Relaxed structures from a DFT study of the reaction Ge2H6(g) → GeH3* + GeH3* (dissociative adsorption; the two halves go to facing atoms of two dimer rows) at whichever two nearby dimer atoms give the lowest path (bare Ge and bare Ge) on clean Si(001)-2×1, with its top two layers of Ge

They can include metastable forms and reference structures, such as a clean host or a free molecule. Learned potentials proposed many of the starting structures, and made any amorphous part.

A slab (Ge34H38Si80), relaxed in r2SCAN+rVV10 with the first 64 atoms held:
152
Lattice="15.3748 0 0 0 15.3748 0 0 0 27.5" pbc="T T F"
H 1.922 0.789 6
H 5.766 0.789 6
H 9.609 0.789 6
H 13.453 0.789 6
H 1.922 3.055 6
H 5.766 3.055 6
H 9.609 3.055 6
H 13.453 3.055 6
H 1.922 4.633 6
H 5.766 4.633 6
H 9.609 4.633 6
H 13.453 4.633 6
H 1.922 6.899 6
H 5.766 6.899 6
H 9.609 6.899 6
H 13.453 6.899 6
H 1.922 8.476 6
H 5.766 8.476 6
H 9.609 8.476 6
H 13.453 8.476 6
H 1.922 10.742 6
H 5.766 10.742 6
H 9.609 10.742 6
H 13.453 10.742 6
H 1.922 12.32 6
H 5.766 12.32 6
H 9.609 12.32 6
H 13.453 12.32 6
H 1.922 14.586 6
H 5.766 14.586 6
H 9.609 14.586 6
H 13.453 14.586 6
Si 1.922 1.922 6.968
Si 5.766 1.922 6.968
Si 9.609 1.922 6.968
Si 13.453 1.922 6.968
Si 1.922 5.766 6.968
Si 5.766 5.766 6.968
Si 9.609 5.766 6.968
Si 13.453 5.766 6.968
Si 1.922 9.609 6.968
Si 5.766 9.609 6.968
Si 9.609 9.609 6.968
Si 13.453 9.609 6.968
Si 1.922 13.453 6.968
Si 5.766 13.453 6.968
Si 9.609 13.453 6.968
Si 13.453 13.453 6.968
Si 0 1.922 8.327
Si 3.844 1.922 8.327
Si 7.687 1.922 8.327
Si 11.531 1.922 8.327
Si 0 5.766 8.327
Si 3.844 5.766 8.327
Si 7.687 5.766 8.327
Si 11.531 5.766 8.327
Si 0 9.609 8.327
Si 3.844 9.609 8.327
Si 7.687 9.609 8.327
Si 11.531 9.609 8.327
Si 0 13.453 8.327
Si 3.844 13.453 8.327
Si 7.687 13.453 8.327
Si 11.531 13.453 8.327
Si 3.882 0 9.687
Si 7.676 0 9.684
Si 11.568 0 9.69
Si 15.359 0 9.684
Si 3.86 3.844 9.683
Si 7.647 3.842 9.686
Si 11.544 3.841 9.677
Si 15.34 3.843 9.685
Si 3.885 7.687 9.691
Si 7.666 7.687 9.679
Si 11.565 7.687 9.683
Si 15.363 7.687 9.683
Si 3.86 11.53 9.683
Si 7.647 11.533 9.686
Si 11.545 11.533 9.677
Si 15.34 11.532 9.685
Si 1.933 0 10.979
Si 9.623 0 10.987
Si 1.912 3.844 10.979
Si 9.599 3.84 10.97
Si 1.935 7.688 10.982
Si 9.615 7.687 10.969
Si 1.912 11.531 10.979
Si 9.599 11.534 10.97
Si 5.786 0 11.109
Si 13.47 0 11.114
Si 13.434 3.837 11.099
Si 5.746 3.85 11.114
Si 5.785 7.687 11.12
Si 13.468 7.688 11.101
Si 5.746 11.525 11.114
Si 13.434 11.538 11.099
Si 1.92 1.922 12.308
Si 9.604 1.927 12.314
Si 1.922 5.765 12.312
Si 9.57 5.761 12.282
Si 1.922 9.611 12.312
Si 9.57 9.614 12.281
Si 9.604 13.448 12.313
Si 1.92 13.453 12.308
Si 5.762 1.923 12.49
Si 13.449 1.924 12.496
Si 5.782 5.765 12.51
Si 13.466 5.761 12.475
Si 5.781 9.61 12.509
Si 13.466 9.614 12.475
Si 5.762 13.452 12.491
Si 13.449 13.45 12.497
Ge 3.789 1.79 13.843
Ge 0.05 2.055 13.843
Ge 7.732 2.056 13.847
Ge 0.049 5.625 13.846
Ge 7.772 5.674 13.845
Ge 11.463 5.795 13.771
Ge 3.795 5.904 13.846
Ge 3.795 9.475 13.845
Ge 11.462 9.58 13.77
Ge 0.05 9.745 13.845
Ge 7.772 9.699 13.842
Ge 0.051 13.314 13.844
Ge 7.732 13.317 13.847
Ge 3.789 13.589 13.844
Ge 11.475 1.784 13.853
Ge 11.474 13.591 13.852
Ge 8.652 -0.001 14.68
Ge 2.873 3.849 14.682
Ge 10.499 3.803 14.714
Ge 0.961 7.685 14.681
Ge 2.872 11.53 14.682
Ge 10.499 11.572 14.714
Ge 0.969 15.372 14.68
Ge 8.295 7.688 15.101
Ge 10.784 7.688 15.121
Ge 3.336 0.002 15.533
Ge 11.021 0 15.534
Ge 0.502 3.84 15.535
Ge 8.132 3.86 15.531
Ge 3.327 7.69 15.534
Ge 0.502 11.53 15.536
Ge 8.132 11.512 15.53
H 13.458 7.683 16.95
Ge 11.955 7.697 17.232
Ge 7.593 7.699 17.414
H 6.072 7.771 17.522
H 11.616 8.953 18.03
H 8.085 6.429 18.104
H 11.597 6.461 18.052
H 8.203 8.905 18.124

A slab (Ge34H38Si80), relaxed in r2SCAN+rVV10 with the first 64 atoms held:
152
Lattice="15.3748 0 0 0 15.3748 0 0 0 27.5" pbc="T T F"
H 1.922 0.789 6
H 5.766 0.789 6
H 9.609 0.789 6
H 13.453 0.789 6
H 1.922 3.055 6
H 5.766 3.055 6
H 9.609 3.055 6
H 13.453 3.055 6
H 1.922 4.633 6
H 5.766 4.633 6
H 9.609 4.633 6
H 13.453 4.633 6
H 1.922 6.899 6
H 5.766 6.899 6
H 9.609 6.899 6
H 13.453 6.899 6
H 1.922 8.476 6
H 5.766 8.476 6
H 9.609 8.476 6
H 13.453 8.476 6
H 1.922 10.742 6
H 5.766 10.742 6
H 9.609 10.742 6
H 13.453 10.742 6
H 1.922 12.32 6
H 5.766 12.32 6
H 9.609 12.32 6
H 13.453 12.32 6
H 1.922 14.586 6
H 5.766 14.586 6
H 9.609 14.586 6
H 13.453 14.586 6
Si 1.922 1.922 6.968
Si 5.766 1.922 6.968
Si 9.609 1.922 6.968
Si 13.453 1.922 6.968
Si 1.922 5.766 6.968
Si 5.766 5.766 6.968
Si 9.609 5.766 6.968
Si 13.453 5.766 6.968
Si 1.922 9.609 6.968
Si 5.766 9.609 6.968
Si 9.609 9.609 6.968
Si 13.453 9.609 6.968
Si 1.922 13.453 6.968
Si 5.766 13.453 6.968
Si 9.609 13.453 6.968
Si 13.453 13.453 6.968
Si 0 1.922 8.327
Si 3.844 1.922 8.327
Si 7.687 1.922 8.327
Si 11.531 1.922 8.327
Si 0 5.766 8.327
Si 3.844 5.766 8.327
Si 7.687 5.766 8.327
Si 11.531 5.766 8.327
Si 0 9.609 8.327
Si 3.844 9.609 8.327
Si 7.687 9.609 8.327
Si 11.531 9.609 8.327
Si 0 13.453 8.327
Si 3.844 13.453 8.327
Si 7.687 13.453 8.327
Si 11.531 13.453 8.327
Si 3.884 -0.001 9.691
Si 7.673 0.001 9.677
Si 11.566 -0.001 9.69
Si 15.357 -0.001 9.686
Si 3.861 3.845 9.686
Si 7.653 3.844 9.69
Si 11.547 3.842 9.676
Si 15.335 3.845 9.692
Si 3.88 7.688 9.692
Si 7.662 7.686 9.67
Si 11.566 7.687 9.683
Si 15.358 7.689 9.686
Si 3.86 11.529 9.686
Si 7.653 11.531 9.683
Si 11.555 11.532 9.672
Si 15.337 11.531 9.692
Si 1.933 -0.001 10.98
Si 1.911 3.846 10.981
Si 9.607 3.854 10.975
Si 1.931 7.691 10.984
Si 9.606 7.694 10.95
Si 1.912 11.528 10.983
Si 9.612 11.524 10.953
Si 9.613 15.363 10.977
Si 13.424 3.849 11.113
Si 5.753 3.852 11.118
Si 5.786 7.69 11.113
Si 13.465 7.696 11.11
Si 5.753 11.523 11.11
Si 13.431 11.528 11.114
Si 5.795 15.37 11.113
Si 13.465 15.366 11.119
Si 1.922 1.922 12.307
Si 9.609 1.922 12.288
Si 1.915 5.767 12.312
Si 9.581 5.783 12.28
Si 1.92 9.61 12.324
Si 9.606 9.607 12.263
Si 9.641 13.435 12.285
Si 1.931 13.453 12.311
Si 5.765 1.922 12.5
Si 13.454 1.922 12.5
Si 5.773 5.773 12.52
Si 13.431 5.776 12.503
Si 5.792 9.608 12.519
Si 13.423 9.61 12.52
Si 5.789 13.443 12.502
Si 13.446 13.445 12.521
Ge 3.789 1.79 13.848
Ge 11.463 1.785 13.838
Ge 0.055 2.056 13.849
Ge 7.756 2.059 13.838
Ge 0.039 5.634 13.842
Ge 7.781 5.76 13.83
Ge 11.429 5.989 13.815
Ge 3.803 9.468 13.85
Ge 11.401 9.525 13.804
Ge 7.812 9.684 13.808
Ge 7.789 13.23 13.815
Ge 0.061 13.312 13.849
Ge 11.442 13.455 13.839
Ge 3.806 13.587 13.841
Ge 3.785 5.909 13.851
Ge 0.038 9.753 13.852
Ge 2.865 3.85 14.685
Ge 10.461 3.88 14.682
Ge 0.957 7.694 14.682
Ge 2.887 11.528 14.681
Ge 8.757 15.338 14.682
Ge 0.98 15.371 14.684
Ge 8.475 7.716 15.207
Ge 10.739 11.493 15.205
Ge 0.498 3.849 15.537
Ge 3.319 7.69 15.545
Ge 0.526 11.532 15.544
Ge 3.347 15.371 15.536
Ge 8.148 3.893 15.556
Ge 10.972 7.739 15.614
Ge 8.243 11.479 15.61
Ge 11.07 15.328 15.558
H 13.177 10.367 17.089
Ge 7.123 7.729 17.23
H 6.195 8.943 17.229
Ge 12.063 11.401 17.243
H 6.267 6.465 17.293
H 12.699 12.76 17.531
H 11.192 11.008 18.434
H 8.001 7.785 18.478
